Relaxed structures: Zn0.375Cd0.625Se/Hg0.125Cd0.6875Mg0.1875S0.375Se0.625 on InP(001)

Each layer is strained to the substrate's lattice, and an alloy is one quasirandom cell.

Bulk Hg0.125Cd0.6875Mg0.1875S0.375Se0.625, strained in its (001) plane (11 Cd, 2 Hg, 3 Mg, 6 S and 10 Se atoms), relaxed in r2SCAN+rVV10:
32
Lattice="8.3226 0 0 0 8.3226 0 0 0 12.2759" pbc="T T T"
Cd 4.212 4.23 0.781
Cd 4.199 8.245 0.79
Hg 8.297 4.18 0.861
Cd 8.275 8.295 0.871
S 6.211 4.184 2.347
S 6.216 8.29 2.346
Se 2.13 4.242 2.397
Se 2.098 8.237 2.39
Cd 6.197 2.077 3.773
Cd 2.117 2.077 3.873
Cd 6.253 6.233 3.857
Mg 2.08 6.241 3.976
S 4.184 2.068 5.332
S 0.033 6.201 5.324
S 4.137 6.252 5.284
Se 8.292 2.139 5.393
Hg 4.131 4.166 6.81
Mg 0 4.272 6.82
Cd 0.019 8.254 6.84
Cd 4.154 8.309 6.776
Se 2.011 4.248 8.415
Se 6.286 4.192 8.355
Se 2.111 8.249 8.443
Se 6.223 8.289 8.388
Cd 2.078 2.094 9.933
Cd 6.247 2.088 9.926
Mg 2.156 6.241 10.028
Cd 6.173 6.227 10.02
Se 4.171 2.079 11.542
Se 8.316 2.061 11.548
S 4.115 6.236 11.496
Se 0.039 6.259 11.48

A superlattice of the two layers (32 Cd, 3 Hg, 4 Mg, 11 S, 37 Se and 9 Zn atoms), relaxed in r2SCAN:
96
Lattice="8.3226 0 0 0 8.3226 0 0 0 36.4322" pbc="T T T"
Cd 4.17 4.128 0.741
Cd 4.167 0.039 0.762
Cd 8.308 4.193 0.768
Zn 8.3 8.317 0.753
Se 1.956 0.112 2.22
Se 6.353 0.102 2.246
Se 2.084 4.053 2.352
Se 6.231 4.055 2.374
Cd 2.042 6.287 3.741
Zn 2.035 2.041 3.756
Zn 6.279 2.039 3.772
Cd 6.276 6.281 3.77
Se 4.155 1.95 5.076
Se 0 2.073 5.203
Se 4.151 6.334 5.289
Se 0.006 6.228 5.395
Zn 0.001 0.031 6.63
Zn 4.16 0.034 6.629
Zn 0.003 4.107 6.652
Cd 4.162 4.081 6.658
Se 2.078 0.015 7.972
Se 6.245 0.014 7.972
Se 1.96 4.153 8.117
Se 6.367 4.152 8.118
Cd 2.029 2.03 9.657
Cd 6.303 2.029 9.663
Cd 2.03 6.3 9.664
Cd 6.299 6.299 9.668
Se 4.163 2.075 11.172
Se 4.162 6.242 11.224
Se 0.009 1.947 11.334
Se 0.007 6.375 11.385
Cd 4.161 0.026 12.813
Cd 0.014 4.135 12.801
Cd 4.154 4.128 12.802
Zn 0.021 0.033 12.862
Se 1.992 0.102 14.331
Se 6.348 0.108 14.299
Se 6.243 4.046 14.397
Se 2.085 4.052 14.429
Zn 2.066 2.052 15.849
Zn 6.261 2.051 15.816
Cd 6.267 6.266 15.8
Cd 2.061 6.266 15.857
Se 4.178 2.031 17.182
Se 8.311 2.045 17.211
Se 4.187 6.26 17.39
Se 8.302 6.255 17.439
Cd 4.212 0.044 18.947
Cd 4.225 4.091 18.86
Hg 8.289 4.072 18.94
Cd 8.271 0.061 18.969
S 6.238 0.015 20.485
S 6.214 4.131 20.455
Se 2.13 4.198 20.476
Se 2.084 8.272 20.505
Cd 6.25 6.222 21.926
Cd 2.114 2.085 22.024
Cd 6.213 2.086 21.96
Mg 2.069 6.225 22.035
S 0.036 6.18 23.416
S 4.125 6.252 23.361
S 4.179 2.07 23.482
Se 8.308 2.125 23.563
Hg 4.131 4.192 24.927
Mg 0.01 4.269 24.943
Cd 4.148 8.287 24.894
Cd 0.022 8.212 24.97
Se 6.29 4.2 26.47
Se 2.014 4.253 26.539
Se 6.218 8.293 26.515
Se 2.114 8.241 26.58
Cd 2.078 2.098 28.06
Cd 6.238 2.101 28.054
Cd 6.175 6.227 28.142
Mg 2.167 6.231 28.157
S 4.116 6.223 29.623
Se 0.047 6.262 29.595
Se 4.165 2.115 29.688
Se 8.312 2.082 29.682
Cd 4.192 4.255 31.243
Cd 4.191 8.249 31.163
Hg 8.296 4.205 31.274
Cd 8.281 8.298 31.261
S 6.209 8.273 32.717
S 6.219 4.232 32.787
Se 2.104 8.217 32.781
Se 2.098 4.286 32.865
Cd 6.197 2.068 34.119
Cd 2.121 2.062 34.249
Cd 6.255 6.282 34.318
Mg 2.056 6.293 34.453
Se 8.28 1.986 35.746
S 4.199 2.079 35.685
S 4.129 6.25 35.755
S 0.014 6.374 35.84
